Relaxed point defects in CaNb2O4 (Pbcm)

Each is one defect in a periodic cell, named by the atoms that it adds and removes. Nearby atoms may have rearranged, and its site needn't be the most stable one. Unless it was free, the lattice is the bulk crystal's, which may come from another functional.

Nb in place of one Ca atom (Ca15Nb33O64, charge +2, atomic moments summing to 0.9 μB), loosely relaxed in r2SCAN:
112
Lattice="-10.1167 0 5.8442 10.1167 0 5.8442 0 11.8983 0" pbc="T T T"
O 0.042 4.292 0.032
O 0.049 1.506 0.056
O -0.019 10.386 0.084
Nb 0.971 0.006 1.461
O 2.489 1.471 1.457
O -2.511 1.654 1.46
Nb -0.819 2.911 1.46
O -2.46 4.255 1.46
Ca -0.962 5.989 1.461
O 2.49 7.666 1.463
Nb 0.8 8.929 1.462
O 2.409 10.377 1.467
O -0.02 10.385 2.842
O 0.052 1.502 2.856
O -5.025 1.633 2.946
Nb 1.725 2.921 2.926
Nb -3.328 2.977 2.922
O 0.042 4.291 2.888
O -0.031 7.62 2.937
O 5.001 7.592 2.942
Nb -1.745 8.95 2.923
Nb 3.325 8.967 2.928
O 5.093 1.614 2.951
O -5.098 7.577 2.955
O -7.526 1.678 4.363
O -2.472 1.692 4.382
O 2.592 1.677 4.4
Nb -5.874 3.013 4.382
Nb -0.814 2.998 4.378
Nb 4.243 3.013 4.383
O -7.574 4.276 4.403
O -2.493 4.289 4.384
O 2.543 4.275 4.362
Ca -4.097 5.905 4.398
Ca 0.96 5.908 4.374
Ca 6.021 5.905 4.368
O -2.592 7.657 4.376
O 2.451 7.665 4.36
O 7.525 7.657 4.393
Nb -4.256 8.97 4.385
Nb 0.808 9 4.387
Nb 5.862 8.971 4.384
O -2.574 10.248 4.385
O 7.543 10.249 4.384
O 2.499 10.264 4.4
Ca -6.008 11.862 4.364
Ca -0.986 11.855 4.418
Ca 4.109 11.862 4.403
O -5.023 1.614 5.813
O 0.031 1.618 5.815
O 5.092 1.633 5.818
Nb -8.392 2.921 5.838
Nb -3.331 2.971 5.843
Nb 1.731 2.97 5.842
Nb 6.788 2.977 5.843
O -5.117 7.592 5.826
O -0.039 7.588 5.807
O 5.019 7.577 5.813
O 10.084 7.622 5.831
Nb -1.74 8.927 5.848
Nb 3.317 8.922 5.844
Nb -6.791 8.967 5.842
Nb 8.372 8.951 5.847
O -5.046 4.305 5.882
O 0.031 4.313 5.856
O 5.088 4.326 5.862
O -5.091 10.281 5.869
O -0.039 10.275 5.878
O 5.017 10.264 5.877
Ca -4.086 0.041 7.305
Ca 0.977 0.043 7.305
Ca 6.012 0.047 7.305
O -2.499 1.651 7.304
O 2.56 1.659 7.304
Nb -5.877 2.886 7.304
Nb -0.811 2.926 7.304
Nb 4.246 2.937 7.304
O -7.542 4.193 7.304
O -2.471 4.251 7.304
O 2.584 4.255 7.303
Ca -6.07 5.981 7.306
Ca -0.966 5.987 7.306
Ca 4.094 5.989 7.305
O -2.565 7.602 7.307
O 2.489 7.601 7.306
O 7.574 7.616 7.306
Nb -4.252 8.884 7.306
Nb 0.802 8.878 7.307
Nb 5.865 8.877 7.306
O -2.594 10.205 7.307
O 2.464 10.196 7.307
O 7.511 10.215 7.307
O -5.046 4.305 8.727
O 5.088 4.326 8.746
O -5.09 10.281 8.745
O -0.039 10.276 8.735
O 5.017 10.264 8.736
O 0.03 1.618 8.793
Nb -3.331 2.971 8.766
Nb 1.732 2.97 8.764
O 0.03 4.313 8.753
O -0.039 7.587 8.806
Nb -1.74 8.928 8.766
Nb 3.316 8.923 8.77
O -2.473 1.691 10.225
Nb -0.815 2.998 10.231
O -2.493 4.29 10.225
Ca 0.959 5.908 10.235
Nb 0.808 9 10.226
O 2.498 10.264 10.214
Ca -0.985 11.856 10.194
O 2.45 7.666 10.254

Nb in place of one O atom (Ca16Nb33O63, charge +1), loosely relaxed in r2SCAN:
112
Lattice="-10.1167 0 5.8442 10.1167 0 5.8442 0 11.8983 0" pbc="T T T"
Ca 0.418 0.066 1.458
O 2.505 1.36 1.457
O -2.485 1.658 1.458
Nb -0.821 2.954 1.458
O -2.471 4.28 1.457
Ca -0.927 6.015 1.458
O 2.5 7.59 1.458
Nb 0.848 8.951 1.458
O -5.008 1.623 2.93
Nb 1.721 2.884 2.926
Nb -3.323 2.986 2.92
O 0.054 4.305 2.889
O 5.048 7.542 2.919
Nb -1.735 8.919 2.924
O -0.076 10.291 2.936
O -0.037 1.631 2.989
O 5.116 1.572 2.958
O -5.087 7.556 2.95
O -0.023 7.595 2.95
Nb 3.314 8.863 2.971
Ca -6.006 11.856 4.244
O -7.528 1.648 4.349
O 2.557 4.253 4.345
O 2.589 1.648 4.409
O -2.471 1.703 4.388
Nb -5.869 2.988 4.383
Nb -0.819 3.03 4.39
Nb 4.247 2.987 4.377
O -7.56 4.253 4.415
O -2.507 4.305 4.389
Ca -4.109 5.9 4.398
Ca 0.958 5.893 4.373
Ca 6.008 5.899 4.362
O -2.602 7.635 4.381
O 2.417 7.612 4.435
O 7.515 7.634 4.381
Nb -4.256 8.957 4.376
Nb 0.797 8.969 4.389
Nb 5.86 8.957 4.386
O -2.583 10.245 4.395
O 2.508 10.228 4.412
O 7.534 10.245 4.368
Ca -0.991 11.854 4.468
Ca 4.112 11.856 4.518
O -5.001 1.572 5.8
O 0.032 1.632 5.826
O 5.109 1.623 5.83
Nb -8.397 2.883 5.833
Nb -3.33 2.973 5.841
Nb 1.74 2.967 5.841
Nb 6.793 2.986 5.84
O -5.068 7.543 5.841
O -0.052 7.569 5.815
O 5.03 7.556 5.812
Nb -6.803 8.865 5.79
Nb -1.742 8.91 5.841
Nb 8.381 8.919 5.838
O 10.04 10.29 5.826
O -10.062 4.304 5.87
O -5.055 4.276 5.882
O 0.045 4.33 5.865
O 5.083 4.317 5.856
Nb 3.319 8.901 5.861
O -5.154 10.35 5.927
O -0.046 10.269 5.884
O 5.035 10.252 5.888
Ca 0.975 0.036 7.302
Ca 6.057 0.037 7.302
Ca -3.917 0.065 7.301
O 2.566 1.646 7.301
O -2.452 1.671 7.302
Nb -5.878 2.833 7.302
Nb 4.252 2.931 7.302
Nb -0.798 2.951 7.302
O -7.535 4.136 7.301
O -2.479 4.263 7.302
O 2.597 4.252 7.301
Ca -6.056 5.929 7.302
Ca -0.968 5.994 7.303
Ca 4.097 5.982 7.303
O -2.574 7.595 7.303
O 2.489 7.581 7.303
O 7.57 7.595 7.304
Nb -4.254 8.867 7.303
Nb 0.8 8.869 7.303
Nb 5.876 8.859 7.303
O -2.585 10.186 7.304
O 2.466 10.198 7.303
O 7.532 10.207 7.303
Nb -6.777 11.038 7.305
O -5.055 4.276 8.722
O 0.045 4.33 8.739
O 5.083 4.318 8.748
Nb 3.319 8.901 8.746
O -5.153 10.348 8.681
O -0.046 10.269 8.722
O 5.035 10.252 8.718
O 0.031 1.632 8.777
Nb -3.33 2.973 8.762
Nb 1.74 2.967 8.762
O -0.052 7.568 8.79
Nb -1.742 8.91 8.764
Ca -0.991 11.854 10.137
O -2.471 1.702 10.215
Nb -0.819 3.03 10.214
O -2.507 4.305 10.215
Ca 0.958 5.893 10.23
O 2.417 7.612 10.171
Nb 0.797 8.969 10.217
O 2.508 10.229 10.193
O -0.038 1.631 11.614
O -0.023 7.595 11.654

Nb in place of one O atom (Ca16Nb33O63, charge +3), loosely relaxed in r2SCAN:
112
Lattice="-10.1167 0 5.8442 10.1167 0 5.8442 0 11.8983 0" pbc="T T T"
O -0.018 7.643 0.031
Nb -0.812 2.891 1.397
O -2.441 4.249 1.423
Ca -0.948 6.021 1.487
O -2.515 7.649 1.504
O 2.464 7.676 1.503
Nb 0.81 9.019 1.496
O 2.519 10.289 1.495
Nb 1.727 2.958 2.805
O 5.063 1.659 2.929
Nb -3.328 2.971 2.867
O 0.031 4.254 2.876
Nb -1.726 9.028 2.948
O 5.027 10.281 2.929
O -5.096 7.574 2.964
O 4.998 7.595 2.961
O -0.027 7.701 2.966
Nb 3.313 8.973 2.954
O 0.052 10.602 3.013
Nb 0.804 0.512 3.789
O 2.547 1.548 4.29
O -2.559 1.67 4.347
Nb -0.84 2.905 4.323
Nb -5.878 3.029 4.329
Nb 4.235 3.018 4.337
O 2.506 4.247 4.339
O -2.496 4.265 4.318
Ca -4.073 5.915 4.349
Ca -5.856 11.864 4.262
O -7.539 1.655 4.368
Ca 0.956 5.933 4.366
Ca 6.014 5.924 4.362
O -7.659 7.674 4.426
O -2.569 7.661 4.367
O 2.436 7.702 4.399
O 7.529 7.651 4.409
Nb -4.249 8.962 4.396
Nb 5.861 8.957 4.408
Nb 0.802 9.055 4.429
O 7.519 10.245 4.396
O -7.616 10.339 4.428
O -2.589 10.252 4.428
O 2.495 10.348 4.448
Ca 4.225 11.822 4.457
Ca -1.787 0.018 5.649
O 0.093 1.432 5.727
O -5.041 1.639 5.774
O 5.099 1.643 5.775
Nb 1.72 2.935 5.803
Nb -8.384 3.025 5.776
Nb -3.352 2.988 5.792
Nb 6.787 3 5.795
O 0.042 4.25 5.799
O -10.105 4.337 5.836
O -5.031 4.343 5.815
O 5.064 4.323 5.817
O -5.099 7.592 5.831
O -0.027 7.59 5.826
O 5.016 7.575 5.837
O 10.058 10.333 5.836
Nb -1.74 8.897 5.863
Nb 3.32 8.938 5.878
Nb -6.79 8.955 5.874
Nb 8.384 8.952 5.864
O -5.089 10.293 5.875
O 5.037 10.26 5.91
O -0.073 10.291 5.958
Ca -8.506 11.887 6.078
O -2.538 1.585 7.244
O -7.513 1.686 7.197
O 7.623 1.67 7.234
Nb -5.865 2.973 7.244
O -2.456 4.233 7.248
O 2.565 4.228 7.235
O -7.531 4.29 7.221
Ca 6.078 0.045 7.289
O 2.569 1.646 7.256
Nb -0.821 2.898 7.258
Nb 4.244 2.934 7.253
Ca -6.053 6.04 7.293
Ca -0.966 5.984 7.289
Ca 4.072 5.997 7.303
O -2.574 7.597 7.329
O 2.489 7.609 7.334
Nb -4.254 8.889 7.319
Nb 0.8 8.878 7.339
Nb 5.878 8.872 7.324
O 2.482 10.201 7.343
O 7.512 10.224 7.307
O -2.607 10.264 7.28
Ca -4.337 0.045 7.386
Ca 1.059 0 7.432
O 5.091 1.64 8.73
Nb -3.34 2.985 8.716
Nb 1.724 2.966 8.715
O -5.042 4.334 8.711
O 0.033 4.313 8.673
O 5.09 4.32 8.687
O 5.044 10.262 8.731
O 0.018 1.62 8.758
O -0.051 7.58 8.816
Nb -1.749 8.93 8.781
Nb 3.325 8.932 8.796
O -0.052 10.281 8.764
O 2.551 4.309 10.143
O -2.499 1.72 10.175
Nb -0.824 3.039 10.169
O -2.512 4.308 10.163
Ca 0.953 5.937 10.218
Nb 0.798 8.989 10.248
Ca -1.102 11.87 10.194
O 0.035 1.661 11.568

Nb in place of one O atom (Ca16Nb33O63, charge -1), loosely relaxed in r2SCAN:
112
Lattice="-10.1167 0 5.8442 10.1167 0 5.8442 0 11.8983 0" pbc="T T T"
O 0.045 4.318 0.025
Ca 0.385 0.055 1.461
O 2.471 1.428 1.465
O -2.493 1.648 1.458
Nb -0.829 2.961 1.459
O -2.478 4.283 1.459
Ca -0.92 6.035 1.458
O 2.487 7.615 1.457
Nb 0.867 8.99 1.458
O -5.017 1.617 2.938
Nb 1.714 2.908 2.929
Nb -3.327 2.979 2.92
O 0.044 4.319 2.894
O -5.074 7.537 2.947
O 5.056 7.507 2.936
O -0.017 7.593 2.946
Nb -1.734 8.922 2.925
Nb 3.331 8.903 2.932
O -0.088 10.301 2.95
O -0.038 1.644 2.988
O -2.47 1.699 4.392
O 2.578 1.668 4.41
Nb -5.871 2.986 4.386
Nb -0.821 3.032 4.393
Nb 4.246 2.988 4.375
O -7.56 4.265 4.409
O -2.508 4.304 4.387
O 2.557 4.266 4.353
Ca -4.108 5.905 4.398
Ca 0.962 5.91 4.37
Ca 6.007 5.906 4.361
O -2.589 7.618 4.375
O 2.434 7.604 4.412
O 7.527 7.619 4.385
Nb -4.249 8.948 4.384
Nb 5.866 8.949 4.376
Nb 0.811 8.962 4.386
O -2.573 10.245 4.403
O 7.543 10.245 4.357
Ca -6.058 11.813 4.351
Ca 4.054 11.814 4.407
O 2.495 10.199 4.474
Ca -0.985 11.842 4.479
O -4.997 1.596 5.814
O 0.037 1.628 5.828
O 5.1 1.618 5.821
Nb -8.402 2.905 5.833
Nb -3.331 2.978 5.843
Nb 1.74 2.973 5.842
Nb 6.79 2.98 5.84
O -5.06 7.506 5.821
O -0.042 7.544 5.809
O 5.042 7.537 5.812
Nb -6.785 8.903 5.828
Nb -1.736 8.893 5.839
Nb 8.383 8.922 5.835
O 10.029 10.301 5.812
O -5.053 4.288 5.879
O 0.044 4.332 5.867
O 5.083 4.315 5.855
Nb 3.329 8.875 5.858
O 5.027 10.243 5.879
O -5.13 10.299 5.939
O -0.04 10.262 5.89
Ca -3.93 0.02 7.303
Ca 0.997 0.014 7.301
Ca 6.002 0.022 7.3
O 2.565 1.648 7.302
O -2.462 1.668 7.303
Nb -5.877 2.862 7.303
Nb -0.799 2.947 7.303
Nb 4.255 2.926 7.302
O -7.541 4.165 7.302
O -2.473 4.267 7.302
O 2.599 4.255 7.303
Ca -6.064 5.976 7.301
Ca -0.951 5.992 7.303
Ca 4.112 5.983 7.302
O 2.489 7.545 7.302
O -2.554 7.562 7.302
O 7.576 7.592 7.302
Nb -4.256 8.831 7.301
Nb 0.808 8.849 7.303
Nb 5.88 8.858 7.302
O -2.572 10.168 7.302
O 2.473 10.174 7.302
O 7.528 10.219 7.302
Nb -6.833 11.28 7.299
O -5.053 4.289 8.726
O 0.045 4.332 8.74
Nb 3.329 8.875 8.746
O 5.028 10.243 8.726
O -5.131 10.299 8.666
O -0.04 10.264 8.715
O -4.997 1.598 8.79
O 0.037 1.629 8.776
Nb -3.331 2.978 8.761
Nb 1.741 2.972 8.763
O 5.083 4.314 8.75
O -0.042 7.544 8.796
Nb -1.736 8.893 8.765
O 2.497 10.2 10.128
Ca -0.983 11.843 10.128
O -2.47 1.7 10.213
O 2.579 1.666 10.196
Nb -0.82 3.032 10.214
O -2.507 4.306 10.218
Ca 0.963 5.91 10.234
O 2.434 7.605 10.192
Nb 0.811 8.962 10.217
O -0.038 1.643 11.618
O -0.017 7.594 11.658

Nb in place of one O atom (Ca16Nb33O63, charge -3), loosely relaxed in r2SCAN:
112
Lattice="-10.1167 0 5.8442 10.1167 0 5.8442 0 11.8983 0" pbc="T T T"
O -2.494 1.635 1.443
O -2.475 4.251 1.443
Ca 0.987 0.005 1.462
Nb -0.795 2.931 1.451
Ca -1.012 6.022 1.541
Nb 0.77 8.864 1.51
O 2.459 10.116 1.486
O -5.035 1.611 2.934
O 0.046 1.615 2.926
Nb -3.325 2.964 2.9
Nb 1.748 2.984 2.915
O 0.023 4.317 2.883
Nb 3.291 8.769 2.914
O 5.012 10.262 2.905
O -0.176 7.63 3.049
O 5.104 7.555 3.015
Nb -1.781 8.985 2.954
O -0.058 10.332 2.967
Ca -4.095 5.936 4.295
Ca 1.027 5.947 4.26
Ca 4.067 11.806 4.349
O -7.531 1.689 4.377
O -2.466 1.682 4.356
O 2.585 1.663 4.366
Nb -5.871 3.016 4.359
Nb -0.804 3.013 4.359
Nb 4.243 2.993 4.37
O -2.5 4.3 4.355
O 2.571 4.289 4.387
Ca 6.034 5.912 4.449
O 7.531 7.632 4.412
O -2.609 7.668 4.396
Nb -4.266 9.002 4.387
Nb 0.79 8.98 4.409
Nb 5.866 8.974 4.404
O 2.474 10.232 4.386
O -2.595 10.314 4.428
O 7.553 10.264 4.399
Ca -6.047 11.821 4.419
Ca -0.958 11.856 4.401
O 2.445 7.627 4.504
O -10.059 1.628 5.819
O -5.029 1.619 5.803
O 0.032 1.608 5.799
O 5.087 1.6 5.803
Nb -8.361 3.01 5.835
Nb -3.316 2.96 5.817
Nb 1.729 2.964 5.823
Nb 6.795 2.958 5.83
O -4.981 4.318 5.815
O 0.032 4.32 5.842
O -10.091 7.495 5.838
O -4.993 7.574 5.765
O -0.063 7.59 5.831
O 5.016 7.569 5.84
O 5.086 4.314 5.861
O -10.074 4.353 5.862
Nb -6.828 8.832 5.854
Nb 3.31 8.939 5.861
Nb 8.377 8.933 5.867
Nb -1.759 8.954 5.867
O -5.092 10.302 5.903
O -0.055 10.312 5.901
O 5.01 10.301 5.873
O 10.069 10.316 5.853
Nb -8.148 6.486 6.9
Ca -0.969 6.001 7.226
Ca -4.122 0.023 7.306
Ca 0.948 0.035 7.311
Ca 5.993 0.043 7.3
O -2.503 1.627 7.284
O 2.553 1.631 7.287
O -7.541 1.671 7.287
Nb -0.81 2.916 7.283
Nb 4.24 2.921 7.286
Nb -5.85 2.959 7.288
O -2.473 4.254 7.288
O 2.58 4.257 7.286
O -7.476 4.409 7.323
Ca -5.471 6.009 7.3
Ca 4.052 6.008 7.29
O -2.576 7.593 7.318
O 2.471 7.604 7.321
O 7.523 7.626 7.327
Nb -4.268 8.893 7.32
Nb 0.785 8.898 7.315
Nb 5.845 8.907 7.311
O -2.601 10.231 7.343
O 2.448 10.235 7.312
O 7.503 10.247 7.303
Nb 1.732 2.963 8.749
O 0.013 4.311 8.691
O 5.088 4.327 8.709
O -0.054 10.298 8.748
O 4.999 10.313 8.744
O -5.029 1.605 8.781
O 0.028 1.609 8.786
Nb -3.31 2.948 8.758
O -4.974 4.3 8.766
O -0.07 7.564 8.771
O 5.001 7.583 8.778
Nb -1.75 8.928 8.785
Nb 3.3 8.94 8.77
Ca 0.902 5.906 10.054
O -2.454 1.675 10.221
Nb -0.795 3.015 10.226
O -2.494 4.286 10.215
O 2.555 4.316 10.186
O 2.432 7.607 10.183
Nb 0.807 8.971 10.237
O 2.458 10.267 10.215
Ca -0.951 11.84 10.237

Nb in place of one O atom (Ca16Nb33O63, charge +2, atomic moments summing to 0.8 μB), loosely relaxed in r2SCAN:
112
Lattice="-10.1167 0 5.8442 10.1167 0 5.8442 0 11.8983 0" pbc="T T T"
O -0.021 7.635 0.024
Nb -0.784 2.865 1.433
O -2.43 4.238 1.429
Ca -0.949 6.004 1.479
O -2.519 7.644 1.498
O 2.47 7.666 1.496
Nb 0.808 9.004 1.495
O 2.518 10.277 1.496
Nb 1.757 2.979 2.81
O 5.063 1.658 2.932
Nb -3.326 2.969 2.868
O 0.039 4.274 2.88
Nb -1.722 9.02 2.946
O 5.021 10.282 2.931
O -5.097 7.576 2.962
O 5.005 7.591 2.959
O -0.03 7.683 2.962
Nb 3.314 8.961 2.953
O 0.026 10.504 2.987
Nb 0.649 0.632 3.704
O 2.523 1.572 4.312
Nb -0.85 2.944 4.328
Nb -5.875 3.027 4.331
Nb 4.238 3.023 4.338
O -2.517 4.281 4.319
Ca -4.085 5.916 4.346
Ca -5.854 11.866 4.265
O -7.534 1.646 4.371
O -2.558 1.677 4.355
O 2.517 4.27 4.362
Ca 0.952 5.928 4.369
Ca 6.019 5.919 4.365
O -2.574 7.659 4.369
O 2.438 7.687 4.397
O 7.529 7.65 4.404
Nb -4.248 8.965 4.394
Nb 0.798 9.044 4.419
Nb 5.861 8.959 4.405
O 7.523 10.247 4.394
O -7.616 10.339 4.429
O -2.585 10.255 4.427
O 2.501 10.31 4.437
Ca 4.167 11.832 4.451
Ca -1.771 0.022 5.653
O 0.083 1.463 5.735
O -5.038 1.633 5.777
O 5.096 1.637 5.774
Nb 1.725 2.946 5.802
Nb -8.384 3.022 5.779
Nb -3.354 2.992 5.799
Nb 6.795 2.993 5.802
O -10.097 4.329 5.841
O 0.046 4.271 5.817
O 5.075 4.325 5.823
O -5.031 4.35 5.815
O -5.096 7.592 5.83
O -0.029 7.587 5.828
O 5.019 7.571 5.834
O 10.061 10.327 5.835
Nb -1.739 8.898 5.859
Nb 3.319 8.929 5.871
Nb 8.385 8.949 5.861
Nb -6.789 8.951 5.872
O -5.089 10.296 5.876
O 5.03 10.262 5.901
O -0.068 10.287 5.952
Ca -8.502 11.886 6.095
O -2.536 1.586 7.247
O -7.507 1.689 7.207
O 7.62 1.657 7.242
Nb -5.857 2.977 7.249
O 2.572 4.233 7.245
O -7.523 4.304 7.209
Ca 6.073 0.047 7.276
O 2.572 1.647 7.258
Nb -0.819 2.907 7.262
Nb 4.247 2.933 7.255
O -2.457 4.241 7.257
Ca -6.043 6.037 7.292
Ca -0.964 5.984 7.293
Ca 4.075 5.992 7.299
O -2.573 7.598 7.328
O 2.491 7.606 7.336
Nb -4.253 8.892 7.318
Nb 0.803 8.879 7.335
Nb 5.878 8.873 7.32
O 2.481 10.201 7.338
O 7.512 10.222 7.302
O -2.604 10.269 7.28
Ca -4.332 0.05 7.392
Ca 1.061 0.009 7.404
O 5.093 1.633 8.732
Nb -3.337 2.984 8.723
Nb 1.727 2.964 8.72
O -5.032 4.343 8.713
O 0.035 4.315 8.683
O 5.09 4.323 8.688
O 5.044 10.265 8.729
O 0.02 1.615 8.756
O -0.048 7.579 8.815
Nb -1.745 8.933 8.78
Nb 3.325 8.934 8.793
O -0.047 10.284 8.76
O 2.555 4.311 10.144
O -2.494 1.713 10.178
Nb -0.818 3.033 10.178
O -2.505 4.307 10.171
Ca 0.957 5.929 10.222
Nb 0.799 8.987 10.246
Ca -1.089 11.87 10.197
O 2.46 7.672 10.265
O 0.047 1.648 11.567

Nb in place of one O atom (Ca16Nb33O63, charge -2, atomic moments summing to 0.7 μB), loosely relaxed in r2SCAN:
112
Lattice="-10.1167 0 5.8442 10.1167 0 5.8442 0 11.8983 0" pbc="T T T"
O -2.496 1.636 1.445
Nb -0.803 2.935 1.444
O -2.485 4.254 1.444
Ca 0.991 0.023 1.463
Ca -1.052 6.008 1.522
Nb 0.764 8.899 1.504
O 2.463 10.136 1.49
O -5.039 1.609 2.944
O 0.048 1.63 2.924
Nb -3.329 2.963 2.906
Nb 1.751 2.998 2.907
O 0.016 4.32 2.879
Nb 3.286 8.774 2.913
Nb -1.773 8.978 2.946
O 5.007 10.252 2.898
O -0.154 7.616 3.015
O 5.107 7.557 3.016
O -0.055 10.335 2.968
Ca -4.088 5.928 4.299
Ca 0.999 5.934 4.283
Ca 4.066 11.813 4.345
O -7.529 1.693 4.383
O -2.466 1.682 4.358
O 2.589 1.678 4.356
Nb -5.87 3.022 4.374
Nb -0.806 3.015 4.359
Nb 4.253 3.001 4.373
O -2.5 4.299 4.361
O 2.57 4.294 4.384
O 7.532 7.637 4.412
O -2.604 7.663 4.391
Nb -4.256 8.998 4.388
Nb 0.788 8.976 4.407
Nb 5.863 8.974 4.4
O 2.475 10.223 4.386
O -2.585 10.302 4.418
O 7.552 10.263 4.394
Ca -6.046 11.832 4.416
Ca -0.958 11.862 4.403
Ca 6.044 5.911 4.469
O 2.44 7.623 4.489
O -10.059 1.636 5.812
O -5.032 1.617 5.81
O 0.036 1.614 5.797
O 5.083 1.598 5.802
Nb -8.364 3.016 5.836
Nb -3.317 2.957 5.823
Nb 1.735 2.967 5.823
Nb 6.793 2.955 5.833
O -4.973 4.322 5.825
O 0.032 4.323 5.841
O -10.102 7.502 5.85
O -5.01 7.584 5.767
O -0.06 7.583 5.825
O 5.015 7.573 5.842
O 10.073 10.314 5.848
O 5.087 4.315 5.87
O -10.08 4.363 5.857
Nb -6.807 8.864 5.856
Nb -1.754 8.947 5.862
Nb 3.304 8.932 5.861
Nb 8.377 8.936 5.862
O -5.081 10.293 5.898
O -0.051 10.301 5.902
O 5.004 10.292 5.874
Nb -8.165 6.513 6.86
Ca -0.985 5.995 7.225
Ca -4.116 0.027 7.307
Ca 0.947 0.035 7.312
Ca 5.991 0.044 7.301
O -2.498 1.625 7.285
O 2.549 1.631 7.286
O -7.541 1.673 7.287
Nb -0.812 2.917 7.281
Nb 4.24 2.918 7.293
Nb -5.846 2.958 7.299
O -2.479 4.255 7.288
O 2.579 4.257 7.291
O -7.46 4.399 7.314
Ca -5.441 5.999 7.321
Ca 4.06 6 7.296
O -2.581 7.592 7.314
O 2.473 7.598 7.326
O 7.523 7.623 7.321
Nb -4.262 8.892 7.319
Nb 0.787 8.888 7.316
Nb 5.847 8.903 7.312
O -2.597 10.225 7.335
O 2.446 10.221 7.32
O 7.504 10.243 7.301
O 0.007 4.309 8.683
O 5.085 4.329 8.716
O 4.997 10.299 8.746
O -5.027 1.606 8.78
O 0.03 1.611 8.783
Nb -3.309 2.95 8.76
Nb 1.737 2.964 8.753
O -4.966 4.307 8.778
O -0.073 7.564 8.773
O 5.009 7.582 8.783
Nb -1.75 8.926 8.781
Nb 3.3 8.928 8.778
O -0.049 10.282 8.751
Ca 0.885 5.894 10.026
O -2.456 1.674 10.221
Nb -0.8 3.016 10.219
O -2.494 4.288 10.217
O 2.55 4.324 10.191
O 2.437 7.594 10.21
Nb 0.805 8.963 10.244
O 2.456 10.257 10.226
Ca -0.951 11.847 10.233

O in place of one Ca atom (Ca15Nb32O65, charge -2), loosely relaxed in r2SCAN:
112
Lattice="-10.1167 0 5.8442 10.1167 0 5.8442 0 11.8983 0" pbc="T T T"
O 0.04 4.343 0.022
O 0.786 0 1.46
O -2.501 1.652 1.458
Nb -0.805 2.934 1.458
O -2.454 4.276 1.458
Ca -0.834 6.045 1.461
Nb 0.873 10.179 1.462
O -5.025 1.601 2.944
O 5.091 1.607 2.947
Nb -3.325 2.982 2.915
Nb 1.727 2.954 2.909
O 0.04 4.342 2.894
O -5.089 7.544 2.942
Nb 3.357 8.882 2.906
O -0.018 1.747 3.018
O 5.051 7.539 2.953
Nb -1.735 8.842 2.964
O -0.097 7.538 3.073
O -0.19 10.184 3.15
Ca -0.93 0.021 4.318
Ca 4.055 11.843 4.341
O -7.533 1.677 4.37
O -2.473 1.702 4.38
O 2.585 1.678 4.39
Nb -5.874 3.005 4.379
Nb 4.244 3.005 4.381
Nb -0.825 3.06 4.394
O -7.554 4.29 4.383
O -2.523 4.319 4.389
O 2.564 4.29 4.377
Ca -4.121 5.886 4.371
Ca 0.964 5.891 4.372
Ca 5.995 5.885 4.391
O -2.612 7.599 4.409
O 2.478 7.61 4.377
O 7.504 7.599 4.354
Nb -4.242 8.943 4.378
Nb 0.799 8.903 4.405
Nb 5.872 8.943 4.386
O -2.555 10.211 4.386
O 2.504 10.208 4.39
O 7.562 10.211 4.379
Ca -6.062 11.842 4.422
O -5.026 1.606 5.812
O 0.025 1.625 5.818
O 5.093 1.601 5.816
Nb -3.333 2.973 5.844
Nb 1.731 2.971 5.84
Nb 6.792 2.982 5.845
O -5.066 7.539 5.81
O -0.026 7.538 5.85
O 5.027 7.545 5.823
Nb 8.378 8.842 5.801
Nb 3.331 8.901 5.842
O -5.056 10.242 5.848
Nb -8.39 2.954 5.851
O -5.03 4.328 5.861
O 0.037 4.342 5.886
O 5.079 4.321 5.874
Nb -6.759 8.881 5.859
Nb -1.731 8.9 5.856
O -0.027 10.243 5.878
O 5.031 10.256 5.87
Ca -4.109 0.032 7.302
Ca 0.944 0.029 7.303
Ca 6.039 0.024 7.303
O -2.507 1.642 7.302
O 2.549 1.63 7.302
O -7.514 1.719 7.302
Nb -5.874 2.936 7.302
Nb -0.818 2.932 7.303
Nb 4.244 2.912 7.302
O -7.529 4.265 7.302
O -2.48 4.262 7.302
O 2.594 4.253 7.302
Ca -6.013 5.978 7.302
Ca -0.962 5.972 7.303
Ca 4.1 5.969 7.304
O -7.507 7.624 7.304
O -2.557 7.568 7.303
O 2.512 7.575 7.304
O 7.578 7.551 7.306
Nb -4.226 8.856 7.304
Nb 0.821 8.858 7.304
Nb 5.884 8.853 7.304
O -2.586 10.203 7.304
O 2.474 10.191 7.305
O 7.55 10.157 7.306
O -7.268 10.251 7.303
O -5.03 4.327 8.742
O 0.037 4.342 8.719
O 5.079 4.322 8.73
O -0.026 10.242 8.731
O 5.032 10.257 8.74
O 0.025 1.625 8.787
Nb -3.333 2.973 8.76
Nb 1.73 2.971 8.764
O -0.025 7.536 8.758
Nb -1.732 8.9 8.752
Nb 3.331 8.901 8.767
O -5.056 10.242 8.759
O -2.472 1.702 10.224
Nb -0.824 3.061 10.212
O -2.523 4.318 10.215
Ca 0.963 5.891 10.234
O 2.479 7.609 10.233
Nb 0.799 8.901 10.202
O 2.504 10.207 10.22
Ca -0.926 0.023 10.295
O -0.096 7.543 11.537
O -0.189 10.179 11.459
O -0.017 1.746 11.586
